Relaxed structures: P4/nmm LaOBr(001) on R-3m KYS2(0001)

5 cells of LaOBr(001) on 6 of KYS2(0001), with [100] along [11-20]; the film is strained by +1.0% and −2.8% in the plane and +1.7% along its normal. The learned potential PET-MAD placed the film on the substrate, for up to three pairs of terminations. DFT then relaxed up to 6 Å on each side of the interface, with the rest of the substrate held and the rest of the film rigid, and the same atoms of each slab alone.

The interface (30 Br, 18 K, 30 La, 30 O, 36 S and 18 Y atoms), relaxed in r2SCAN+rVV10:
162
Lattice="-2.0133 3.4871 0 -18.1194 -10.4613 0 0 0 57.6" pbc="T T F"
K -16.133 -6.991 6.514
K -10.093 -3.504 6.514
K -4.053 -0.017 6.514
S -18.114 -8.132 8.39
S -14.102 -8.141 8.352
S -8.062 -4.654 8.352
S -12.075 -4.645 8.39
S -6.035 -1.158 8.39
S -2.022 -1.166 8.352
Y -14.078 -5.805 9.83
Y -8.038 -2.318 9.83
Y -1.998 1.169 9.83
Y -16.128 -9.311 9.878
Y -10.088 -5.824 9.878
Y -4.048 -2.337 9.878
S -16.091 -6.964 11.343
S -12.096 -6.982 11.345
S -10.052 -3.477 11.343
S -6.056 -3.495 11.345
S -4.012 0.01 11.343
S -0.016 -0.008 11.345
K -18.119 -8.136 13.475
K -14.093 -8.137 13.475
K -12.08 -4.649 13.475
K -8.053 -4.649 13.475
K -6.04 -1.162 13.475
K -2.013 -1.162 13.475
S -16.106 -9.299 15.625
S -14.093 -5.812 15.625
S -10.066 -5.812 15.625
S -8.053 -2.325 15.625
S -4.027 -2.325 15.625
S -2.013 1.162 15.625
Y -16.106 -6.974 17.111
Y -12.08 -6.974 17.111
Y -10.066 -3.487 17.111
Y -6.04 -3.487 17.111
Y -4.027 0 17.111
Y 0 0 17.111
S -18.119 -8.136 18.596
S -14.093 -8.137 18.596
S -12.08 -4.649 18.596
S -8.053 -4.649 18.596
S -6.04 -1.162 18.596
S -2.013 -1.162 18.596
K -16.106 -9.299 20.747
K -14.093 -5.812 20.747
K -10.066 -5.812 20.747
K -8.053 -2.325 20.747
K -4.027 -2.325 20.747
K -2.013 1.162 20.747
S -20.125 -6.972 22.882
S -16.116 -6.981 22.888
S -14.076 -3.479 22.892
S -10.074 -3.493 22.897
S -8.039 0.007 22.895
S -4.039 -0.008 22.893
Y -18.145 -8.153 24.387
Y -12.096 -4.661 24.404
Y -16.086 -4.64 24.357
Y -10.045 -1.152 24.368
Y -6.057 -1.174 24.403
Y -4.009 2.333 24.365
S -14.094 -5.814 25.85
S -2.017 1.159 25.849
S -18.124 -5.817 25.851
S -12.074 -2.324 25.877
S -8.052 -2.325 25.857
S -6.034 1.164 25.873
K -16.1 -6.975 27.663
K -10.041 -3.475 27.704
K -4.013 0.006 27.71
Br -17.214 -5.305 30.426
Br -13.567 -3.203 30.426
Br -10.012 -1.149 30.398
Br -6.294 0.997 30.4
Br -2.765 3.033 30.422
La -18.046 -8.113 32.028
La -14.372 -5.992 32.032
La -7.147 -1.82 32.003
La -10.792 -3.924 32.052
La -3.516 0.276 32.058
O -16.212 -7.054 33.208
O -19.035 -6.359 33.236
O -15.4 -4.261 33.244
O -8.954 -2.864 33.213
O -5.348 -0.782 33.222
O -8.156 -0.079 33.21
O -12.588 -4.962 33.255
O -11.781 -2.171 33.268
O -1.711 1.318 33.251
O -4.534 2.013 33.276
La -17.217 -5.309 34.437
La -9.963 -1.122 34.445
La -13.594 -3.218 34.481
La -6.352 0.964 34.453
La -2.719 3.061 34.479
Br -18.022 -8.099 35.958
Br -14.398 -6.007 35.958
Br -10.774 -3.915 35.958
Br -7.15 -1.822 35.958
Br -3.526 0.27 35.958
Br -17.217 -5.309 38.034
Br -13.593 -3.217 38.034
Br -9.97 -1.124 38.034
Br -6.346 0.968 38.034
Br -2.722 3.06 38.034
La -18.022 -8.098 39.546
La -14.399 -6.006 39.546
La -10.775 -3.914 39.546
La -7.151 -1.821 39.546
La -3.527 0.271 39.546
O -16.212 -7.052 40.753
O -19.029 -6.355 40.766
O -12.588 -4.96 40.753
O -15.405 -4.263 40.766
O -8.964 -2.867 40.753
O -11.781 -2.171 40.766
O -5.34 -0.775 40.753
O -8.157 -0.078 40.766
O -1.716 1.317 40.753
O -4.533 2.014 40.766
La -17.216 -5.307 41.972
La -13.592 -3.215 41.972
La -9.968 -1.122 41.972
La -6.344 0.97 41.972
La -2.721 3.062 41.972
Br -18.022 -8.099 43.484
Br -14.398 -6.007 43.484
Br -10.774 -3.915 43.484
Br -7.15 -1.822 43.484
Br -3.526 0.27 43.484
Br -17.217 -5.309 45.56
Br -13.593 -3.217 45.56
Br -9.97 -1.124 45.56
Br -6.346 0.968 45.56
Br -2.722 3.06 45.56
La -18.025 -8.097 47.065
La -14.401 -6.004 47.065
La -10.777 -3.912 47.065
La -7.154 -1.82 47.065
La -3.53 0.272 47.065
O -16.207 -7.051 48.278
O -19.025 -6.355 48.291
O -12.584 -4.958 48.278
O -15.401 -4.263 48.291
O -8.96 -2.866 48.278
O -11.777 -2.17 48.291
O -5.336 -0.774 48.278
O -8.153 -0.078 48.291
O -1.712 1.318 48.278
O -4.529 2.014 48.291
La -17.217 -5.31 49.497
La -13.593 -3.217 49.497
La -9.969 -1.125 49.497
La -6.345 0.967 49.497
La -2.721 3.059 49.497
Br -18.023 -8.1 51.1
Br -14.4 -6.007 51.1
Br -10.776 -3.915 51.1
Br -7.152 -1.823 51.1
Br -3.528 0.269 51.1

The strained slab of P4/nmm LaOBr(001) alone (30 Br, 30 La and 30 O atoms), relaxed in r2SCAN+rVV10:
90
Lattice="-2.0133 3.4871 0 -18.1194 -10.4613 0 0 0 34.56" pbc="T T F"
Br -17.213 -5.31 6.943
Br -13.589 -3.218 6.943
Br -9.965 -1.126 6.942
Br -6.341 0.967 6.943
Br -2.718 3.058 6.944
La -18.018 -8.098 8.544
La -14.394 -6.007 8.543
La -10.77 -3.913 8.544
La -7.146 -1.821 8.544
La -3.523 0.27 8.544
O -16.206 -7.054 9.746
O -12.582 -4.961 9.747
O -8.958 -2.869 9.747
O -5.334 -0.777 9.746
O -1.71 1.315 9.747
O -19.025 -6.356 9.762
O -15.401 -4.264 9.762
O -11.777 -2.171 9.763
O -8.153 -0.079 9.763
O -4.53 2.013 9.763
La -17.213 -5.309 10.967
La -13.589 -3.218 10.967
La -9.966 -1.125 10.967
La -6.341 0.967 10.967
La -2.718 3.06 10.967
Br -18.019 -8.101 12.482
Br -14.395 -6.009 12.482
Br -10.772 -3.916 12.482
Br -7.148 -1.824 12.482
Br -3.524 0.268 12.482
Br -17.215 -5.31 14.557
Br -13.591 -3.218 14.557
Br -9.967 -1.126 14.557
Br -6.343 0.966 14.557
Br -2.719 3.059 14.557
La -18.02 -8.1 16.069
La -14.396 -6.008 16.069
La -10.772 -3.915 16.069
La -7.148 -1.823 16.069
La -3.524 0.269 16.069
O -16.209 -7.054 17.277
O -19.026 -6.357 17.289
O -12.585 -4.961 17.277
O -15.402 -4.265 17.289
O -8.961 -2.869 17.277
O -11.778 -2.172 17.289
O -5.337 -0.777 17.277
O -8.155 -0.08 17.289
O -1.713 1.315 17.277
O -4.531 2.012 17.289
La -17.213 -5.309 18.496
La -13.59 -3.216 18.496
La -9.966 -1.124 18.496
La -6.342 0.968 18.496
La -2.718 3.06 18.496
Br -18.019 -8.101 20.008
Br -14.395 -6.009 20.008
Br -10.772 -3.916 20.008
Br -7.148 -1.824 20.008
Br -3.524 0.268 20.008
Br -17.215 -5.31 22.084
Br -13.591 -3.218 22.084
Br -9.967 -1.126 22.084
Br -6.343 0.966 22.084
Br -2.719 3.059 22.084
La -18.023 -8.098 23.588
La -14.399 -6.006 23.588
La -10.775 -3.914 23.588
La -7.151 -1.822 23.588
La -3.527 0.271 23.588
O -16.205 -7.052 24.801
O -19.022 -6.357 24.814
O -12.581 -4.96 24.801
O -15.398 -4.264 24.814
O -8.957 -2.868 24.801
O -11.774 -2.172 24.814
O -5.333 -0.776 24.801
O -8.15 -0.08 24.814
O -1.709 1.317 24.801
O -4.526 2.012 24.814
La -17.214 -5.311 26.021
La -13.59 -3.219 26.021
La -9.966 -1.127 26.021
La -6.342 0.965 26.021
La -2.718 3.058 26.021
Br -18.021 -8.101 27.623
Br -14.397 -6.009 27.623
Br -10.773 -3.917 27.623
Br -7.149 -1.825 27.623
Br -3.525 0.268 27.623
